Relaxed surfaces of NbTiS (P4/nmm)

Miller indices refer to the conventional cell with roughly a = 3.3 Å, c = 9.0 Å. A slab's termination, or an adsorbate's site, needn't be the most stable one. Unless it was free, the lattice is the bulk crystal's, which may come from another functional.

A (001) slab (4 Nb, 4 S and 4 Ti atoms), relaxed in r2SCAN+rVV10:
12
Lattice="3.3119 0 0 0 3.3119 0 0 0 30.5728" pbc="T T F"
S 0.828 0.828 7.353
Ti 2.484 2.484 8.224
Nb 0.828 0.828 9.967
Nb 2.484 2.484 11.469
Ti 0.828 0.828 13.247
S 2.484 2.484 14.067
S 0.828 0.828 16.506
Ti 2.484 2.484 17.326
Nb 0.828 0.828 19.104
Nb 2.484 2.484 20.606
Ti 0.828 0.828 22.349
S 2.484 2.484 23.22
